Relaxed surfaces of In2Ge2O7 (C2/m)

Miller indices refer to the conventional cell with roughly a = 6.6 Å, b = 8.8 Å, c = 4.9 Å, beta = 102.5°. A slab's termination, or an adsorbate's site, needn't be the most stable one. Unless it was free, the lattice is the bulk crystal's, which may come from another functional.

A (001) slab with OH added as an adsorbate (8 Ge, 1 H, 8 In and 29 O atoms, net moment 1 μB), relaxed in r2SCAN with the first 24 atoms held:
46
Lattice="6.7014 0 0 0 8.8238 0 0 0 23.9954" pbc="T T F"
O 1.531 1.485 6.667
O 1.531 7.339 6.667
O 3.816 0 7.234
In 6.52 2.186 7.344
O 4.667 2.917 7.264
O 0.458 4.412 7.295
O 4.667 5.907 7.264
In 6.52 6.638 7.344
Ge 2.071 0 7.379
O 6.255 0 8.113
Ge 4.443 4.412 8.117
Ge 4.639 0 8.774
Ge 1.186 4.412 8.859
O 2.909 4.412 8.973
O 2.033 0 9.204
O 0.792 2.804 9.553
O 5.425 4.412 9.616
O 0.792 6.02 9.553
O 4.408 1.431 9.785
O 4.408 7.393 9.785
In 2.34 1.669 10.528
In 2.34 7.155 10.528
In 5.574 2.743 10.967
In 5.574 6.081 10.967
O 3.493 5.836 11.738
O 0.409 7.335 11.687
O 3.556 2.973 11.762
O 2.492 0.02 11.922
O 0.4 1.596 11.981
O 6.041 4.429 12.214
O 5.028 8.715 12.565
Ge 0.062 8.762 12.612
Ge 3.261 4.424 12.769
O 1.69 4.163 13.441
Ge 3.503 8.793 13.384
Ge 6.057 4.579 14.004
In 1.353 2.202 14.118
O 4.271 4.568 14.203
O 0.646 0.132 14.254
O 3.23 1.414 14.322
O 3.196 7.372 14.344
O 6.496 6.16 14.514
O 6.446 3.144 14.915
In 1.351 7.182 15.249
O 1.514 7.343 17.227
H 2.434 7.395 17.504

A (001) slab with OH added as an adsorbate (8 Ge, 1 H, 8 In and 29 O atoms, net moment 1 μB), relaxed in r2SCAN with the first 24 atoms held:
46
Lattice="6.7014 0 0 0 8.8238 0 0 0 23.9954" pbc="T T F"
O 1.531 1.485 6.667
O 1.531 7.339 6.667
O 3.816 0 7.234
In 6.52 2.186 7.344
O 4.667 2.917 7.264
O 0.458 4.412 7.295
O 4.667 5.907 7.264
In 6.52 6.638 7.344
Ge 2.071 0 7.379
O 6.255 0 8.113
Ge 4.443 4.412 8.117
Ge 4.639 0 8.774
Ge 1.186 4.412 8.859
O 2.909 4.412 8.973
O 2.033 0 9.204
O 0.792 2.804 9.553
O 5.425 4.412 9.616
O 0.792 6.02 9.553
O 4.408 1.431 9.785
O 4.408 7.393 9.785
In 2.34 1.669 10.528
In 2.34 7.155 10.528
In 5.574 2.743 10.967
In 5.574 6.081 10.967
O 3.484 2.974 11.694
O 3.564 5.904 11.717
O 0.399 1.511 11.787
O 0.24 7.393 11.853
O 2.629 8.792 11.901
O 5.768 4.39 12.313
Ge 3.32 4.442 12.619
Ge 6.697 0.091 12.739
O 5.03 0.474 13.141
O 1.7 4.602 13.269
Ge 3.395 8.776 13.493
Ge 5.841 4.311 14.116
O 4.056 4.061 14.226
O 3.303 7.256 14.312
O 0.843 8.614 14.273
O 2.637 1.228 14.501
In 1.462 6.437 14.556
O 6.225 5.882 14.727
O 6.602 2.937 14.825
In 1.929 3.138 14.871
O 2.069 4.888 16.073
H 2.997 5.054 16.284

A (001) slab (8 Ge, 8 In and 28 O atoms), relaxed in r2SCAN with the first 24 atoms held:
44
Lattice="6.7014 0 0 0 8.8238 0 0 0 23.9954" pbc="T T F"
O 1.531 1.485 6.667
O 1.531 7.339 6.667
O 3.816 0 7.234
In 6.52 2.186 7.344
O 4.667 2.917 7.264
O 0.458 4.412 7.295
O 4.667 5.907 7.264
In 6.52 6.638 7.344
Ge 2.071 0 7.379
O 6.255 0 8.113
Ge 4.443 4.412 8.117
Ge 4.639 0 8.774
Ge 1.186 4.412 8.859
O 2.909 4.412 8.973
O 2.033 0 9.204
O 0.792 2.804 9.553
O 5.425 4.412 9.616
O 0.792 6.02 9.553
O 4.408 1.431 9.785
O 4.408 7.393 9.785
In 2.34 1.669 10.528
In 2.34 7.155 10.528
In 5.574 2.743 10.967
In 5.574 6.081 10.967
O 3.506 2.98 11.713
O 3.507 5.841 11.711
O 2.492 0.001 11.88
O 0.419 1.605 11.94
O 0.425 7.214 11.942
O 5.886 4.411 12.29
O 5.008 8.805 12.523
Ge 0.03 8.821 12.636
Ge 3.277 4.412 12.723
O 1.663 4.411 13.389
Ge 3.474 8.817 13.379
Ge 5.849 4.408 14.115
In 1.394 6.595 14.15
O 3.255 1.488 14.234
In 1.404 2.222 14.158
O 3.248 7.323 14.231
O 0.759 8.822 14.201
O 4.104 4.402 14.262
O 6.395 2.927 14.833
O 6.382 5.897 14.826

A (001) slab (8 Ge, 8 In and 28 O atoms), relaxed in HSE06+D4 with the first 24 atoms held:
44
Lattice="6.7014 0 0 0 8.8238 0 0 0 23.9954" pbc="T T F"
O 1.531 1.485 6.667
O 1.531 7.339 6.667
O 3.816 0 7.234
In 6.52 2.186 7.344
O 4.667 2.917 7.264
O 0.458 4.412 7.295
O 4.667 5.907 7.264
In 6.52 6.638 7.344
Ge 2.071 0 7.379
O 6.255 0 8.113
Ge 4.443 4.412 8.117
Ge 4.639 0 8.774
Ge 1.186 4.412 8.859
O 2.909 4.412 8.973
O 2.033 0 9.204
O 0.792 2.804 9.553
O 5.425 4.412 9.616
O 0.792 6.02 9.553
O 4.408 1.431 9.785
O 4.408 7.393 9.785
In 2.34 1.669 10.528
In 2.34 7.155 10.528
In 5.574 2.743 10.967
In 5.574 6.081 10.967
O 3.504 2.983 11.689
O 3.504 5.84 11.689
O 2.474 0 11.86
O 0.401 1.601 11.929
O 0.401 7.222 11.929
O 5.87 4.412 12.275
O 4.987 0 12.516
Ge 0.002 0 12.615
Ge 3.263 4.412 12.689
O 1.651 4.412 13.34
Ge 3.45 0 13.355
In 1.373 2.227 14.115
Ge 5.825 4.412 14.09
In 1.373 6.597 14.115
O 0.74 0 14.168
O 3.212 1.494 14.194
O 4.086 4.412 14.224
O 3.212 7.33 14.194
O 6.379 2.934 14.794
O 6.379 5.89 14.794

A (001) slab with OH added as an adsorbate (8 Ge, 1 H, 8 In and 29 O atoms, net moment 1 μB), relaxed in HSE06+D4 with the first 24 atoms held:
46
Lattice="6.7014 0 0 0 8.8238 0 0 0 23.9954" pbc="T T F"
O 1.531 1.485 6.667
O 1.531 7.339 6.667
O 3.816 0 7.234
In 6.52 2.186 7.344
O 4.667 2.917 7.264
O 0.458 4.412 7.295
O 4.667 5.907 7.264
In 6.52 6.638 7.344
Ge 2.071 0 7.379
O 6.255 0 8.113
Ge 4.443 4.412 8.117
Ge 4.639 0 8.774
Ge 1.186 4.412 8.859
O 2.909 4.412 8.973
O 2.033 0 9.204
O 0.792 2.804 9.553
O 5.425 4.412 9.616
O 0.792 6.02 9.553
O 4.408 1.431 9.785
O 4.408 7.393 9.785
In 2.34 1.669 10.528
In 2.34 7.155 10.528
In 5.574 2.743 10.967
In 5.574 6.081 10.967
O 3.484 2.97 11.68
O 3.557 5.896 11.694
O 0.379 1.508 11.78
O 0.218 7.398 11.844
O 2.608 8.79 11.882
O 5.768 4.392 12.288
Ge 3.305 4.439 12.588
Ge 6.667 0.089 12.714
O 5.006 0.454 13.124
O 1.687 4.58 13.232
Ge 3.37 8.783 13.471
Ge 5.815 4.327 14.084
O 4.042 4.089 14.186
O 3.261 7.259 14.275
O 0.8 8.622 14.266
O 2.571 1.21 14.448
In 1.465 6.396 14.535
O 6.228 5.893 14.68
O 6.565 2.954 14.79
In 1.882 3.1 14.807
O 2.054 4.83 16.02
H 2.978 4.977 16.243
